Relaxed point defects in Sr4Ti3O10 (I4/mmm)

Each is one defect in a periodic cell, named by the atoms that it adds and removes. Nearby atoms may have rearranged, and its site needn't be the most stable one. Unless it was free, the lattice is the bulk crystal's, which may come from another functional.

One interstitial H atom (HO50Sr20Ti15, charge +1), loosely relaxed in r2SCAN:
86
Lattice="7.8092 3.9046 0 3.9046 -7.8092 0 1.9523 1.9523 -14.0721" pbc="T T T"
O 5.854 -3.913 -14.058
O 5.848 -0.007 -14.059
O 9.752 0.005 -14.056
O 11.723 -1.947 -14.024
O 7.786 1.948 -14.005
Sr 7.826 -3.868 -12.188
Sr 3.919 -0.041 -12.185
Sr 7.787 0.009 -12.153
Sr 11.673 0.042 -12.19
Sr 7.755 3.865 -12.174
O 5.971 -5.88 -12.127
O 5.855 -1.958 -12.111
O 9.76 -1.969 -12.114
O 5.711 1.956 -12.086
O 9.784 1.98 -12.117
Ti 5.824 -5.86 -10.339
O 5.874 -3.928 -10.169
O 9.737 -3.911 -10.16
O 3.904 -1.98 -10.177
Ti 5.846 -1.963 -10.172
O 11.737 -1.96 -10.188
O 7.809 -1.931 -10.179
Ti 9.751 -1.936 -10.166
O 5.829 -0.006 -10.163
O 9.764 -0.003 -10.196
O 7.79 1.948 -10.219
Ti 9.74 1.957 -10.159
Ti 5.819 1.949 -10.086
O 9.766 3.914 -10.131
O 3.835 1.945 -9.849
Sr 3.901 -3.915 -8.399
Sr 7.853 -3.744 -8.366
Sr 3.962 -0.172 -8.37
Sr 7.813 0.023 -8.385
H 2.793 1.946 -8.386
Sr 7.805 3.896 -8.4
O 5.859 -1.965 -8.178
O 9.771 -1.944 -8.194
O 5.98 1.95 -8.161
O 9.761 1.931 -8.196
O 5.79 -5.832 -8.019
O 3.89 -3.901 -5.885
O 7.803 -3.904 -5.889
O 3.889 -0.012 -5.887
O 7.82 -0.016 -5.891
O 7.82 3.911 -5.909
Sr 5.858 -1.97 -5.69
Sr 9.764 -1.932 -5.71
Sr 5.838 1.939 -5.71
Sr 9.753 1.946 -5.709
Sr 5.862 -5.859 -5.59
Ti 3.897 -3.906 -3.954
Ti 7.816 -3.897 -3.953
Ti 7.798 -0.001 -3.963
Ti 7.797 3.896 -4.001
O 3.894 -5.86 -3.908
O 5.855 -3.902 -3.889
O 9.758 -3.905 -3.934
O 3.896 -1.959 -3.9
O 7.811 -1.954 -3.903
O 1.943 -0.011 -3.881
Ti 3.903 -0.013 -3.942
O 5.851 -0.007 -3.926
O 9.753 0.002 -3.886
O 3.902 1.95 -3.893
O 7.797 1.951 -3.916
Sr 1.953 -1.964 -1.956
Sr 9.743 -1.936 -1.956
Sr 5.831 1.933 -1.952
O 7.76 3.911 -1.975
Sr 5.871 -5.85 -1.945
O 3.904 -3.913 -1.943
O 7.838 -3.897 -1.944
Sr 5.851 -1.951 -1.936
O 3.936 -0.012 -1.948
O 7.767 -0.005 -1.944
O 1.937 -0.003 -0.078
Ti 7.799 3.903 -0.116
Ti 3.904 -3.912 -0.032
O 5.859 -3.911 -0.001
Ti 7.813 -3.895 -0.019
Ti 3.877 -0.008 -0.004
Ti 7.792 0.013 -0.019
O 9.754 -0.001 -0.009
O 3.901 1.95 -0.003
O 7.792 1.959 -0.017

One interstitial H atom (HO50Sr20Ti15, charge -1), loosely relaxed in r2SCAN:
86
Lattice="7.8092 3.9046 0 3.9046 -7.8092 0 1.9523 1.9523 -14.0721" pbc="T T T"
O 5.846 0.004 -14.056
O 5.86 3.897 -14.051
O 3.904 -1.964 -14.027
O 3.905 1.957 -14.038
O 9.767 3.901 -14.034
Sr 7.814 -3.899 -12.158
Sr 3.906 -0.001 -12.161
Sr 11.709 -0.007 -12.157
O 5.786 -5.831 -12.146
O 5.937 -1.972 -12.147
O 9.762 -1.934 -12.133
Sr 7.812 -0.006 -12.146
O 9.679 1.92 -12.133
O 5.941 1.95 -12.127
Sr 7.808 3.907 -12.142
O 3.937 -1.948 -10.324
O 3.879 1.947 -10.325
Ti 5.86 -5.862 -10.158
O 5.86 -3.908 -10.182
O 9.77 -3.906 -10.181
Ti 5.855 -1.951 -10.159
O 7.82 -1.964 -10.17
O 11.708 -1.946 -10.174
O 5.881 -0.003 -10.182
O 9.759 0 -10.167
O 9.75 3.9 -10.199
Ti 9.762 -1.951 -10.126
Ti 9.774 1.948 -10.122
Ti 5.847 1.955 -10.128
O 7.813 1.95 -10.031
Sr 3.927 -3.92 -8.39
Sr 7.786 -3.9 -8.387
Sr 3.904 0.006 -8.409
Sr 7.808 0.004 -8.313
O 10.066 1.943 -8.251
O 5.563 1.967 -8.252
Sr 7.816 3.899 -8.324
O 5.902 -5.854 -8.209
O 5.812 -1.961 -8.211
O 9.761 -1.959 -8.185
H 7.814 1.954 -7.058
O 3.92 -3.949 -5.894
O 7.796 -3.871 -5.89
O 3.916 -0.01 -5.917
O 7.822 4.204 -5.851
O 7.767 -0.3 -5.844
Sr 5.862 1.937 -5.771
Sr 9.751 1.953 -5.77
Sr 5.863 -5.837 -5.71
Sr 5.852 -1.981 -5.705
Sr 9.75 -1.952 -5.697
O 7.804 1.949 -4.067
Ti 3.899 -0.004 -3.97
Ti 7.801 -0.016 -3.968
Ti 7.811 3.915 -3.976
Ti 3.892 -3.911 -3.945
O 5.85 -3.912 -3.896
Ti 7.81 -3.907 -3.939
O 9.764 -3.925 -3.922
O 3.917 -1.95 -3.924
O 1.95 -0.013 -3.931
O 5.853 0.002 -3.887
O 9.756 0.014 -3.943
O 3.89 1.94 -3.929
O 3.894 -5.832 -3.774
O 7.814 -1.986 -3.772
O 7.816 -3.987 -1.956
Sr 1.952 -1.949 -1.959
O 3.866 -0.001 -1.963
O 7.85 0.073 -1.963
Sr 5.857 1.945 -1.959
O 7.827 3.824 -1.964
Sr 5.862 -5.867 -1.944
O 3.867 -3.833 -1.95
Sr 5.848 -1.953 -1.944
Sr 9.758 -1.951 -1.935
O 3.908 -5.859 -0.061
O 7.811 -1.955 -0.059
O 5.857 -0.005 -0.076
Ti 3.908 -3.901 -0.014
O 5.863 -3.903 -0.049
Ti 7.811 -3.911 -0.018
O 9.759 -3.905 -0.04
Ti 3.911 -0.001 -0.005
Ti 7.804 0.002 -0.008
Ti 7.807 3.898 -0.015

One interstitial H atom (HO50Sr20Ti15, charge +1), loosely relaxed in HSE06:
86
Lattice="7.8092 3.9046 0 3.9046 -7.8092 0 1.9523 1.9523 -14.0721" pbc="T T T"
O 5.853 -3.913 -14.064
O 5.849 -0.007 -14.06
O 9.754 0.001 -14.061
O 11.721 -1.95 -14.026
O 7.787 1.947 -14.013
Sr 7.829 -3.866 -12.19
Sr 3.922 -0.042 -12.186
Sr 7.788 0.009 -12.156
Sr 11.67 0.043 -12.193
Sr 7.751 3.862 -12.178
O 5.964 -5.875 -12.116
O 5.854 -1.964 -12.116
O 9.759 -1.968 -12.116
O 5.723 1.959 -12.09
O 9.779 1.974 -12.118
Ti 5.825 -5.857 -10.344
O 5.867 -3.924 -10.157
O 9.735 -3.904 -10.154
O 3.907 -1.974 -10.171
Ti 5.849 -1.96 -10.178
O 11.74 -1.954 -10.183
O 7.813 -1.927 -10.172
Ti 9.752 -1.93 -10.169
O 5.826 -0.001 -10.16
O 9.76 0.002 -10.185
O 7.792 1.952 -10.205
Ti 9.74 1.96 -10.159
Ti 5.822 1.955 -10.088
O 9.76 3.919 -10.13
O 3.837 1.948 -9.864
Sr 3.895 -3.912 -8.399
Sr 7.855 -3.734 -8.375
Sr 3.962 -0.173 -8.376
Sr 7.808 0.026 -8.386
H 2.786 1.946 -8.361
Sr 7.8 3.892 -8.395
O 5.86 -1.96 -8.194
O 9.776 -1.946 -8.204
O 9.767 1.934 -8.204
O 5.965 1.95 -8.175
O 5.779 -5.841 -8.023
O 3.887 -3.899 -5.875
O 7.799 -3.903 -5.883
O 3.887 -0.012 -5.88
O 7.82 -0.014 -5.882
O 7.815 3.908 -5.885
Sr 5.862 -1.972 -5.694
Sr 9.77 -1.935 -5.705
Sr 5.839 1.936 -5.71
Sr 9.758 1.947 -5.704
Sr 5.862 -5.862 -5.592
Ti 3.898 -3.906 -3.958
Ti 7.818 -3.9 -3.958
Ti 7.8 -0.003 -3.967
Ti 7.797 3.893 -3.992
O 3.899 -5.862 -3.91
O 5.856 -3.907 -3.898
O 9.758 -3.911 -3.935
O 3.902 -1.961 -3.908
O 7.815 -1.957 -3.91
O 1.944 -0.014 -3.886
Ti 3.905 -0.016 -3.945
O 5.854 -0.013 -3.932
O 9.755 -0.003 -3.894
O 3.905 1.946 -3.901
O 7.8 1.948 -3.919
Sr 1.954 -1.965 -1.95
O 7.761 3.908 -1.96
Sr 5.87 -5.85 -1.937
O 3.904 -3.909 -1.946
O 7.837 -3.899 -1.946
Sr 5.852 -1.952 -1.932
Sr 9.743 -1.937 -1.95
O 3.935 -0.012 -1.949
O 7.771 0 -1.945
Sr 5.83 1.931 -1.945
O 1.938 -0.004 -0.07
Ti 7.799 3.902 -0.112
Ti 3.902 -3.912 -0.038
O 5.857 -3.909 -0.003
Ti 7.81 -3.897 -0.023
Ti 3.876 -0.008 -0.007
Ti 7.791 0.01 -0.023
O 9.754 -0.001 -0.009
O 3.9 1.949 -0.002
O 7.795 1.957 -0.008

One interstitial H atom (HO50Sr20Ti15, atomic moments summing to 0.7 μB), relaxed in HSE06:
86
Lattice="7.8092 3.9046 0 3.9046 -7.8092 0 1.9523 1.9523 -14.0721" pbc="T T T"
O 11.711 1.949 -14.058
O 3.907 1.951 -14.062
O 9.763 3.901 -14.057
Sr 7.809 -3.902 -12.159
Sr 3.905 -0.001 -12.159
Sr 7.808 -0.004 -12.162
Sr 11.711 -0.002 -12.16
Sr 7.808 3.908 -12.161
O 5.836 -5.837 -12.138
O 5.88 -1.973 -12.138
O 9.761 -1.939 -12.137
O 5.897 1.948 -12.124
O 9.722 1.93 -12.127
O 5.855 -3.904 -10.165
O 9.766 -3.902 -10.179
O 7.811 -1.957 -10.173
O 3.907 -1.949 -10.216
O 11.713 -1.941 -10.173
O 5.862 -0.002 -10.179
O 9.753 0.002 -10.161
O 3.901 1.955 -10.215
O 9.754 3.907 -10.19
Ti 5.86 -5.851 -10.15
Ti 5.848 -1.956 -10.149
Ti 9.759 -1.95 -10.145
Ti 5.857 1.953 -10.142
O 7.809 1.957 -10.108
Ti 9.755 1.953 -10.138
Sr 3.903 -3.894 -8.39
Sr 7.807 -3.916 -8.391
Sr 3.902 0.001 -8.391
Sr 7.801 -0.046 -8.395
Sr 7.809 3.95 -8.396
O 5.872 -5.866 -8.211
O 5.85 -1.952 -8.211
O 9.765 -1.96 -8.207
O 5.762 1.951 -8.205
O 9.859 1.959 -8.205
H 7.806 1.952 -7.042
O 3.913 -3.918 -5.89
O 7.798 -3.9 -5.888
O 7.793 -0.098 -5.896
O 3.911 -0.005 -5.888
O 7.809 3.99 -5.897
Sr 5.849 -5.86 -5.709
Sr 5.869 -1.956 -5.707
Sr 9.761 -1.959 -5.709
Sr 5.811 1.942 -5.703
Sr 9.81 1.95 -5.704
Ti 3.908 -3.916 -3.952
Ti 7.812 -0.002 -3.956
O 7.81 1.945 -3.988
Ti 7.809 3.895 -3.959
O 3.906 -5.861 -3.888
O 5.856 -3.915 -3.911
Ti 7.805 -3.905 -3.948
O 9.762 -3.919 -3.926
O 3.915 -1.958 -3.923
O 7.812 -1.963 -3.887
O 1.952 -0.018 -3.933
Ti 3.904 -0.005 -3.949
O 5.858 -0.002 -3.905
O 9.764 -0.003 -3.941
O 3.898 1.943 -3.925
O 3.886 -3.885 -1.961
O 7.816 -3.931 -1.964
O 3.885 -0.001 -1.96
O 7.835 0.034 -1.972
O 7.822 3.863 -1.972
Sr 5.859 -5.863 -1.939
Sr 1.955 -1.955 -1.935
Sr 5.854 -1.956 -1.939
Sr 9.761 -1.954 -1.939
Sr 5.856 1.95 -1.937
O 3.906 -5.862 -0.04
Ti 3.904 -3.907 -0.014
O 5.859 -3.905 -0.025
Ti 7.809 -3.906 -0.017
O 9.763 -3.907 -0.022
O 3.904 -1.953 -0.001
O 7.81 -1.952 -0.037
Ti 3.907 -0.001 -0.011
O 5.858 -0.002 -0.043
Ti 7.807 0.001 -0.011
O 3.906 1.949 0.001
Ti 7.808 3.902 -0.011

One interstitial H atom (HO50Sr20Ti15, charge -1), relaxed in HSE06:
86
Lattice="7.8092 3.9046 0 3.9046 -7.8092 0 1.9523 1.9523 -14.0721" pbc="T T T"
O 5.85 0.003 -14.057
O 5.858 3.896 -14.051
O 3.904 -1.963 -14.033
O 3.903 1.954 -14.041
O 9.765 3.9 -14.037
O 5.785 -5.832 -12.15
Sr 7.809 -3.901 -12.161
Sr 3.905 0.001 -12.166
Sr 11.709 -0.005 -12.161
O 5.933 -1.973 -12.149
O 9.758 -1.936 -12.136
Sr 7.812 -0.004 -12.145
O 5.934 1.947 -12.129
O 9.685 1.92 -12.138
Sr 7.806 3.906 -12.144
O 3.936 -1.941 -10.32
O 3.873 1.948 -10.32
Ti 5.857 -5.859 -10.162
O 5.853 -3.903 -10.174
O 9.762 -3.901 -10.178
O 7.818 -1.96 -10.164
Ti 5.853 -1.947 -10.157
O 11.706 -1.939 -10.166
O 5.872 0.003 -10.174
O 9.757 0.002 -10.159
O 9.745 3.904 -10.194
Ti 9.76 -1.949 -10.124
Ti 9.775 1.949 -10.125
Ti 5.841 1.96 -10.128
O 7.81 1.956 -10.034
Sr 3.924 -3.907 -8.395
Sr 7.782 -3.904 -8.395
Sr 3.902 0.004 -8.407
Sr 7.804 0.007 -8.328
O 5.569 1.97 -8.264
O 10.055 1.952 -8.265
Sr 7.808 3.898 -8.33
O 5.901 -5.858 -8.22
O 5.818 -1.959 -8.217
O 9.764 -1.959 -8.193
H 7.813 1.951 -7.051
O 3.919 -3.949 -5.882
O 7.794 -3.871 -5.88
O 3.915 -0.008 -5.899
O 7.776 -0.295 -5.835
Sr 5.868 1.937 -5.768
Sr 9.754 1.954 -5.77
O 7.825 4.199 -5.837
Sr 5.862 -5.838 -5.705
Sr 5.856 -1.981 -5.701
Sr 9.757 -1.956 -5.693
O 7.808 1.945 -4.065
Ti 3.903 -0.005 -3.967
Ti 7.806 -0.021 -3.971
Ti 7.814 3.916 -3.978
Ti 3.897 -3.913 -3.943
O 5.855 -3.915 -3.904
Ti 7.814 -3.91 -3.938
O 9.766 -3.928 -3.928
O 3.921 -1.952 -3.93
O 1.953 -0.017 -3.936
O 5.857 -0.004 -3.895
O 9.761 0.008 -3.947
O 3.894 1.937 -3.934
O 3.901 -5.833 -3.779
O 7.82 -1.991 -3.781
O 7.82 -3.987 -1.956
Sr 1.953 -1.951 -1.953
O 3.871 0.001 -1.96
O 7.847 0.068 -1.964
Sr 5.858 1.944 -1.953
O 7.829 3.826 -1.963
Sr 5.863 -5.868 -1.937
O 3.873 -3.834 -1.948
Sr 5.85 -1.955 -1.938
Sr 9.759 -1.952 -1.93
O 3.907 -5.86 -0.059
O 7.81 -1.956 -0.056
O 5.857 -0.005 -0.069
Ti 3.908 -3.902 -0.014
O 5.862 -3.903 -0.044
Ti 7.81 -3.912 -0.019
O 9.757 -3.906 -0.037
Ti 3.91 -0.002 -0.004
Ti 7.804 0.002 -0.012
Ti 7.804 3.897 -0.019

Al in place of one Ti atom (AlO50Sr20Ti14, charge +1), loosely relaxed in r2SCAN:
85
Lattice="7.8092 3.9046 0 3.9046 -7.8092 0 1.9523 1.9523 -14.0721" pbc="T T T"
O 7.818 1.931 -14.064
O 7.792 -2.04 -14.041
Ti 5.878 -1.874 -14.043
O 11.736 1.883 -14.033
O 5.826 3.868 -14.043
O 9.778 3.906 -13.985
O 5.86 -4.213 -13.689
O 5.866 -5.256 -12.526
Sr 3.924 -0.012 -12.154
Sr 7.825 0.025 -12.16
Sr 7.765 3.878 -12.181
Sr 7.894 -3.816 -12.109
O 5.862 -1.937 -12.081
O 9.795 -1.918 -12.117
Sr 11.63 0.069 -12.119
O 5.838 1.902 -12.137
O 9.744 1.902 -12.106
O 9.751 3.999 -10.355
O 9.774 -3.882 -10.198
O 3.899 -1.912 -10.161
Ti 9.782 -1.917 -10.151
O 11.758 -1.898 -10.21
O 3.861 1.991 -10.226
Ti 5.845 1.964 -10.154
O 7.794 1.987 -10.166
Ti 9.747 2.003 -10.169
Ti 5.863 -1.929 -10.114
O 7.827 -1.927 -10.149
O 5.856 0.024 -10.148
O 9.758 0.036 -10.12
Ti 5.857 -5.806 -9.961
O 5.861 -3.884 -10.05
Sr 3.851 -3.821 -8.356
Sr 7.872 -3.841 -8.36
Sr 3.938 -0.018 -8.357
Sr 7.801 0.027 -8.381
Sr 7.774 3.887 -8.366
O 9.814 -1.956 -8.194
O 5.859 -1.897 -8.161
O 5.804 1.983 -8.202
O 9.76 2.07 -8.211
O 5.859 -5.935 -8.147
O 3.895 -3.876 -5.88
O 7.786 -3.909 -5.895
O 3.911 -0.08 -5.878
O 7.846 -0.006 -5.897
O 7.797 3.849 -5.895
Sr 5.86 -5.889 -5.67
Sr 5.849 -1.973 -5.691
Sr 9.77 -1.969 -5.701
Sr 5.861 1.946 -5.707
Sr 9.753 1.961 -5.705
O 3.906 -5.886 -3.985
Ti 7.81 -3.918 -3.952
Ti 7.81 -0.009 -3.969
Ti 3.903 -3.94 -3.948
O 5.845 -3.935 -3.902
O 9.749 -3.929 -3.916
O 7.812 -1.97 -3.894
O 1.96 -0.03 -3.913
Ti 3.905 -0.028 -3.941
O 5.869 -0.027 -3.927
O 9.767 -0.024 -3.885
O 3.905 1.924 -3.934
O 7.809 1.93 -3.897
Ti 7.803 3.888 -3.926
O 3.908 -1.999 -3.799
O 7.77 -3.95 -1.964
Sr 1.948 -1.99 -1.962
O 3.949 0.016 -1.961
Sr 5.826 1.915 -1.963
O 7.805 3.935 -1.972
Sr 5.879 -5.862 -1.949
O 3.898 -4.166 -1.87
Sr 9.734 -1.966 -1.948
Sr 5.884 -1.946 -1.93
O 7.818 0.013 -1.94
Al 7.805 3.74 -0.188
O 9.773 -4.01 -0.088
O 3.937 -2.007 -0.061
O 1.94 -0.112 -0.099
Ti 7.884 -3.891 -0.028
O 7.811 -1.982 -0.032
Ti 3.813 0.034 -0.03
Ti 7.777 0.028 -0.02

Al in place of one Ti atom (AlO50Sr20Ti14, charge +3), loosely relaxed in r2SCAN:
85
Lattice="7.8092 3.9046 0 3.9046 -7.8092 0 1.9523 1.9523 -14.0721" pbc="T T T"
O 7.797 -2.036 -14.052
O 5.833 3.873 -14.051
Ti 5.874 -1.855 -14.03
O 11.738 1.881 -14.035
O 9.781 3.9 -13.984
O 5.859 -4.224 -13.668
O 5.866 -5.271 -12.542
O 5.838 1.915 -12.152
Sr 7.769 3.885 -12.155
Sr 7.898 -3.828 -12.094
O 5.863 -1.933 -12.096
O 9.794 -1.924 -12.138
Sr 3.922 0.005 -12.126
Sr 7.817 0.034 -12.135
Sr 11.626 0.064 -12.106
O 9.741 1.904 -12.124
O 9.751 3.997 -10.35
O 9.772 -3.88 -10.198
O 3.899 -1.912 -10.184
O 7.826 -1.927 -10.171
O 11.753 -1.901 -10.232
O 5.855 0.026 -10.157
O 3.864 1.989 -10.244
O 7.795 1.988 -10.183
Ti 9.746 2.006 -10.153
O 5.859 -3.883 -10.07
Ti 5.864 -1.931 -10.098
Ti 9.784 -1.917 -10.128
O 9.758 0.036 -10.135
Ti 5.84 1.964 -10.133
Ti 5.855 -5.803 -9.968
Sr 7.862 -3.853 -8.36
Sr 3.858 -3.83 -8.354
Sr 3.931 -0.008 -8.356
Sr 7.802 0.03 -8.38
Sr 7.777 3.895 -8.367
O 5.855 -5.923 -8.158
O 9.806 -1.95 -8.203
O 5.859 -1.9 -8.174
O 5.811 1.984 -8.21
O 9.762 2.064 -8.222
O 3.901 -3.881 -5.866
O 7.787 -3.911 -5.883
O 3.909 -0.073 -5.869
O 7.84 -0.012 -5.886
O 7.796 3.851 -5.886
Sr 5.859 -5.886 -5.678
Sr 5.852 -1.969 -5.69
Sr 9.771 -1.966 -5.702
Sr 5.859 1.937 -5.71
Sr 9.757 1.954 -5.707
O 3.908 -5.886 -3.967
Ti 3.902 -3.94 -3.957
Ti 7.808 -3.921 -3.964
Ti 3.909 -0.031 -3.952
Ti 7.812 -0.009 -3.973
O 5.848 -3.935 -3.873
O 9.751 -3.932 -3.897
O 7.815 -1.973 -3.89
O 1.958 -0.031 -3.898
O 5.867 -0.029 -3.903
O 9.769 -0.025 -3.868
O 3.903 1.923 -3.925
O 7.809 1.928 -3.898
Ti 7.805 3.886 -3.948
O 3.907 -1.999 -3.805
Sr 5.877 -5.873 -1.963
O 7.779 -3.947 -1.955
Sr 1.959 -1.99 -1.972
Sr 9.733 -1.974 -1.968
O 3.936 0.006 -1.952
Sr 5.823 1.914 -1.974
O 7.807 3.924 -1.966
O 3.897 -4.147 -1.854
Sr 5.884 -1.952 -1.944
O 7.822 0.01 -1.933
Al 7.808 3.726 -0.19
O 9.786 -4.006 -0.103
O 1.93 -0.103 -0.106
Ti 7.876 -3.886 -0.021
O 3.933 -1.998 -0.05
O 7.808 -1.982 -0.032
Ti 3.823 0.046 -0.024
O 5.858 -0.018 -0.006
Ti 7.781 0.026 -0.014

Al in place of one Ti atom (AlO50Sr20Ti14, charge +2, atomic moments summing to 0.9 μB), loosely relaxed in r2SCAN:
85
Lattice="7.8092 3.9046 0 3.9046 -7.8092 0 1.9523 1.9523 -14.0721" pbc="T T T"
O 3.926 -2.013 -14.031
O 7.8 -2.028 -14.047
Ti 5.874 -1.866 -14.031
O 5.829 3.873 -14.048
O 9.776 3.909 -13.968
O 5.863 -4.199 -13.716
O 5.865 -5.22 -12.554
Sr 7.766 3.879 -12.164
Sr 7.898 -3.823 -12.103
O 5.866 -1.951 -12.089
O 9.795 -1.922 -12.127
Sr 3.926 -0.004 -12.137
Sr 7.818 0.032 -12.144
Sr 11.628 0.067 -12.114
O 5.837 1.913 -12.143
O 9.74 1.901 -12.112
O 9.751 3.995 -10.348
O 9.772 -3.883 -10.193
O 3.901 -1.916 -10.172
O 7.828 -1.928 -10.161
O 11.759 -1.902 -10.228
O 5.856 0.022 -10.156
O 3.859 1.989 -10.241
O 7.793 1.984 -10.171
Ti 9.746 2.004 -10.158
Ti 5.863 -1.933 -10.101
Ti 9.784 -1.917 -10.134
O 9.759 0.035 -10.127
Ti 5.841 1.963 -10.142
Ti 5.856 -5.807 -9.957
O 5.861 -3.887 -10.049
Sr 3.852 -3.831 -8.352
Sr 7.868 -3.847 -8.356
Sr 3.932 -0.012 -8.355
Sr 7.803 0.026 -8.376
Sr 7.777 3.891 -8.365
O 9.813 -1.954 -8.196
O 5.858 -1.894 -8.166
O 5.805 1.978 -8.205
O 9.763 2.061 -8.214
O 5.857 -5.934 -8.148
O 3.9 -3.882 -5.866
O 7.788 -3.909 -5.884
O 3.91 -0.079 -5.87
O 7.841 -0.016 -5.888
O 7.796 3.854 -5.888
Sr 5.861 -5.886 -5.67
Sr 5.855 -1.969 -5.686
Sr 9.765 -1.965 -5.7
Sr 5.857 1.941 -5.705
Sr 9.754 1.957 -5.703
O 3.907 -5.887 -3.966
Ti 7.806 -3.916 -3.955
Ti 7.811 -0.006 -3.967
Ti 3.901 -3.937 -3.95
O 5.848 -3.936 -3.877
O 9.75 -3.93 -3.901
O 7.815 -1.972 -3.881
O 1.958 -0.031 -3.901
Ti 3.907 -0.028 -3.942
O 5.869 -0.028 -3.908
O 9.77 -0.027 -3.87
O 3.905 1.922 -3.925
O 7.811 1.927 -3.904
Ti 7.802 3.887 -3.938
O 3.908 -2.001 -3.801
O 7.779 -3.95 -1.954
Sr 1.954 -1.987 -1.964
Sr 9.734 -1.968 -1.95
O 3.94 0.007 -1.954
Sr 5.824 1.916 -1.965
O 7.805 3.914 -1.967
Sr 5.877 -5.872 -1.949
O 3.899 -4.155 -1.854
Sr 5.881 -1.946 -1.933
O 7.821 0.022 -1.931
Al 7.807 3.737 -0.185
O 9.782 -4.003 -0.094
O 1.932 -0.108 -0.1
Ti 7.877 -3.884 -0.02
O 3.936 -2.003 -0.045
O 7.811 -1.976 -0.03
Ti 3.818 0.041 -0.022
O 5.859 -0.018 0
Ti 7.777 0.033 -0.012

Al in place of one Ti atom (AlO50Sr20Ti14, charge -1), relaxed in r2SCAN:
85
Lattice="7.8092 3.9046 0 3.9046 -7.8092 0 1.9523 1.9523 -14.0721" pbc="T T T"
O 9.757 -3.9 -14.069
Ti 5.863 -1.965 -14.059
Ti 9.766 -1.967 -14.057
Ti 5.863 1.938 -14.058
Ti 9.766 1.939 -14.055
O 3.902 1.959 -14.066
O 9.758 3.91 -14.063
Ti 1.958 1.941 -13.989
O 5.854 -5.852 -12.091
Sr 7.807 -3.919 -12.099
O 5.854 -1.944 -12.126
O 9.756 -1.937 -12.13
Sr 3.901 -0.006 -12.094
Sr 7.812 -0.012 -12.097
Sr 11.721 -0.015 -12.096
O 9.758 1.936 -12.13
O 5.871 1.954 -12.129
Sr 7.818 3.901 -12.096
O 5.857 -3.931 -10.178
O 9.762 -3.9 -10.171
O 3.904 -1.956 -10.165
O 7.813 -1.954 -10.163
O 11.739 -1.952 -10.179
O 5.856 0.001 -10.16
O 9.764 0.005 -10.153
O 3.882 1.951 -10.184
O 7.805 1.954 -10.158
O 9.762 3.925 -10.185
Al 5.858 -5.862 -10.146
Ti 5.868 -2.012 -10.109
Ti 9.817 -1.949 -10.111
Ti 5.803 1.936 -10.114
Ti 9.75 2 -10.109
Sr 3.942 -3.939 -8.386
Sr 7.782 -3.948 -8.388
Sr 3.868 0.026 -8.393
Sr 7.809 -0.007 -8.388
Sr 7.84 3.94 -8.384
O 5.861 -5.861 -8.215
O 5.863 -1.967 -8.174
O 9.778 -1.948 -8.175
O 5.84 1.956 -8.177
O 9.757 1.972 -8.173
O 3.906 -3.902 -5.897
O 7.814 -3.896 -5.897
O 3.905 -0.006 -5.901
O 7.806 -0.004 -5.9
O 7.806 3.913 -5.893
Sr 5.852 -5.864 -5.744
Sr 9.762 -1.962 -5.701
Sr 5.861 -1.949 -5.703
Sr 9.759 1.949 -5.702
Sr 5.867 1.952 -5.702
O 3.903 -5.852 -3.91
Ti 3.909 -3.911 -3.943
O 5.855 -3.903 -3.919
Ti 7.809 -3.915 -3.937
O 9.759 -3.905 -3.91
O 7.807 -1.952 -3.908
O 3.903 -1.949 -3.915
O 1.953 0.002 -3.92
Ti 3.908 -0.003 -3.941
O 5.857 0.002 -3.912
Ti 7.814 -0.007 -3.933
O 9.761 0.002 -3.919
O 3.902 1.953 -3.929
O 7.809 1.953 -3.923
Ti 7.814 3.9 -3.911
O 3.901 -3.899 -1.96
O 7.805 -3.913 -1.964
O 3.897 0.011 -1.965
O 7.816 0.018 -1.966
O 7.813 3.901 -1.955
Sr 5.857 -5.872 -1.916
Sr 1.953 -1.954 -1.912
Sr 5.859 -1.962 -1.923
Sr 9.771 -1.969 -1.914
Sr 5.866 1.949 -1.913
O 3.898 -5.853 -0.002
O 5.853 -3.9 -0.006
O 9.759 -3.902 -0.004
O 3.898 -1.947 -0.008
O 7.804 -1.947 -0.025
O 5.855 0.004 -0.016
O 9.758 0.003 -0.003
